Relaxed structures: Fm-3m Pd(110) on R-3m SrNiF6(11-20)

5 cells of Pd(110) on 2 of SrNiF6(11-20), with [1-11] along [0001]; the film is strained by +2.2% and −2.2% in the plane and +0.2% along its normal. The learned potential PET-MAD placed the film on the substrate, for up to three pairs of terminations. DFT then relaxed up to 6 Å on each side of the interface, with the rest of the substrate held and the rest of the film rigid, and the same atoms of each slab alone.

The interface (F72Ni12Pd45Sr12), relaxed in r2SCAN+rVV10:
141
Lattice="3.1424 5.8058 0 -6.1036 5.8058 0 0 0 48" pbc="T T F"
F -4.9 5.128 7.438
F -0.277 5.128 7.438
F -2.716 6.511 7.42
F 1.907 6.511 7.42
F -2.979 4.227 8.594
F 1.644 4.227 8.594
Ni -3.794 5.814 8.624
Ni 0.829 5.814 8.624
F -4.609 7.401 8.62
F 0.014 7.401 8.62
Sr -0.744 2.912 8.828
Sr -2.224 8.718 8.828
F -4.88 5.171 9.905
F -0.257 5.171 9.905
F -2.683 6.445 9.889
F 1.94 6.445 9.889
F 0.445 2.3 11.044
F -1.943 3.526 11.035
F -1.035 8.105 11.044
F -3.423 9.331 11.035
Sr -1.486 5.809 12.233
Sr 3.137 5.809 12.233
Ni -3.054 2.907 12.274
Ni 1.569 2.907 12.274
F -3.8 4.515 12.271
F 0.823 4.515 12.271
F -3.787 7.105 12.258
F 0.836 7.105 12.258
F 0.437 2.296 13.495
F -1.918 3.51 13.495
F -1.043 8.102 13.495
F -3.398 9.315 13.495
F -4.926 5.199 14.561
F -0.303 5.199 14.561
F -2.658 6.412 14.561
F 1.965 6.412 14.561
Sr -0.74 2.903 15.788
F -3.057 4.187 15.788
F 1.566 4.187 15.788
Ni -3.792 5.806 15.788
Ni 0.831 5.806 15.788
F -4.527 7.424 15.788
F 0.095 7.424 15.788
Sr -2.221 8.709 15.788
F -4.926 5.199 17.016
F -0.303 5.199 17.016
F -2.658 6.412 17.016
F 1.965 6.412 17.016
F 0.437 2.296 18.082
F -1.918 3.51 18.082
F -1.043 8.102 18.082
F -3.398 9.315 18.082
Sr 0 0 19.309
Ni -3.052 2.903 19.309
Ni 1.571 2.903 19.309
F -3.787 4.521 19.309
F 0.836 4.521 19.309
Sr -1.481 5.806 19.309
F -3.797 7.09 19.309
F 0.826 7.09 19.309
F 0.437 2.296 20.536
F -1.918 3.51 20.536
F -1.043 8.102 20.536
F -3.398 9.315 20.536
F -4.926 5.199 21.603
F -0.303 5.199 21.603
F -2.658 6.412 21.603
F 1.965 6.412 21.603
Sr -0.766 2.939 22.784
F -3.046 4.197 22.847
Ni -3.814 5.801 22.838
Ni 0.837 5.827 22.829
F 0.077 7.432 22.796
Sr -2.21 8.677 22.782
F 1.609 4.213 22.923
F -4.583 7.414 22.891
F -4.97 5.109 24.042
F -0.278 5.207 24.077
F -2.729 6.44 24.122
F 1.949 6.523 24.068
F -1.797 3.557 25.212
F -0.968 8.07 25.152
F -3.352 9.08 25.597
F 0.528 2.109 25.852
Sr 3.061 5.66 26.055
Sr -1.436 5.831 26.142
Ni -3.026 2.947 26.432
F -3.805 4.574 26.425
F 0.896 7.147 26.584
F 0.803 4.617 26.707
Ni -4.452 8.784 26.979
F -3.659 7.133 27.526
F -1.098 8.046 27.701
F -1.959 3.674 27.77
F -3.274 9.857 28.074
F 0.563 2.695 28.401
Pd 2.943 5.477 29.706
Pd -3.786 6.672 29.65
Pd -1.992 3.196 29.799
Pd 0.443 4.394 29.767
Pd -1.311 7.863 29.754
Pd 0.133 1.968 31.041
Pd -4.178 4.376 31.021
Pd -1.704 5.534 31.032
Pd 0.793 6.644 31.043
Pd -3.511 8.979 31.051
Pd -2.044 3.18 32.413
Pd 0.42 4.326 32.446
Pd 2.905 5.479 32.435
Pd -3.854 6.66 32.378
Pd -1.372 7.836 32.4
Pd 0.091 1.998 33.782
Pd -4.201 4.341 33.785
Pd -1.731 5.507 33.785
Pd 0.75 6.661 33.791
Pd -3.532 8.964 33.794
Pd -2.059 3.173 35.171
Pd 0.419 4.334 35.171
Pd 2.897 5.495 35.171
Pd -3.872 6.657 35.171
Pd -1.394 7.818 35.171
Pd 0.087 2.013 36.518
Pd -4.203 4.335 36.518
Pd -1.726 5.496 36.518
Pd 0.752 6.657 36.518
Pd -3.538 8.98 36.518
Pd -2.052 3.176 37.891
Pd 0.426 4.337 37.891
Pd 2.904 5.498 37.891
Pd -3.865 6.659 37.891
Pd -1.387 7.821 37.891
Pd 0.094 2.013 39.303
Pd -4.197 4.335 39.303
Pd -1.719 5.497 39.303
Pd 0.759 6.658 39.303
Pd -3.532 8.98 39.303
Pd -2.052 3.173 40.572
Pd 0.426 4.334 40.572
Pd 2.903 5.495 40.572
Pd -3.865 6.656 40.572
Pd -1.387 7.818 40.572

The strained slab of Fm-3m Pd(110) alone (Pd45), relaxed in r2SCAN+rVV10:
45
Lattice="3.1424 5.8058 0 -6.1036 5.8058 0 0 0 24" pbc="T T F"
Pd -2.054 3.196 6.589
Pd 0.424 4.357 6.589
Pd 2.902 5.518 6.589
Pd -3.867 6.679 6.589
Pd -1.389 7.84 6.589
Pd 0.091 2.034 7.84
Pd -4.2 4.357 7.84
Pd -1.722 5.518 7.84
Pd 0.755 6.679 7.84
Pd -3.535 9.001 7.84
Pd -2.056 3.195 9.265
Pd 0.422 4.356 9.265
Pd 2.899 5.518 9.265
Pd -3.869 6.679 9.265
Pd -1.391 7.84 9.265
Pd 0.088 2.034 10.621
Pd -4.202 4.356 10.621
Pd -1.725 5.517 10.621
Pd 0.753 6.678 10.621
Pd -3.538 9.001 10.621
Pd -2.058 3.195 12.006
Pd 0.42 4.356 12.006
Pd 2.898 5.517 12.006
Pd -3.87 6.678 12.006
Pd -1.393 7.839 12.006
Pd 0.089 2.034 13.354
Pd -4.202 4.357 13.354
Pd -1.724 5.518 13.354
Pd 0.753 6.679 13.354
Pd -3.537 9.002 13.354
Pd -2.05 3.197 14.726
Pd 0.427 4.359 14.726
Pd 2.905 5.52 14.726
Pd -3.863 6.681 14.726
Pd -1.386 7.842 14.726
Pd 0.095 2.035 16.138
Pd -4.195 4.357 16.138
Pd -1.718 5.518 16.138
Pd 0.76 6.679 16.138
Pd -3.531 9.002 16.138
Pd -2.051 3.195 17.408
Pd 0.427 4.356 17.408
Pd 2.905 5.517 17.408
Pd -3.864 6.678 17.408
Pd -1.386 7.839 17.408
